Relaxed structures from a DFT study of gaseous Si2; name: disilicon

They can include metastable forms and fragments. An ion may have rearranged or come apart. Learned potentials proposed many of the starting structures.

The neutral form of the molecule with SMILES [Si]=[Si] (2 Si atoms, triplet), relaxed in ωB97X-D3(BJ):
2
pbc="F F F"
Si 1.109 0.004 0.003
Si -1.109 -0.004 -0.003

The cation of the molecule with SMILES [Si]=[Si] (2 Si atoms, charge +1, quartet), relaxed in ωB97X-D3(BJ):
2
pbc="F F F"
Si 1.12 -0.014 0.027
Si -1.12 0.014 -0.027

The anion of the molecule with SMILES [Si]=[Si] (2 Si atoms, charge -1, doublet), relaxed in ωB97X-D3(BJ):
2
pbc="F F F"
Si 1.071 -0.014 0.026
Si -1.071 0.014 -0.026
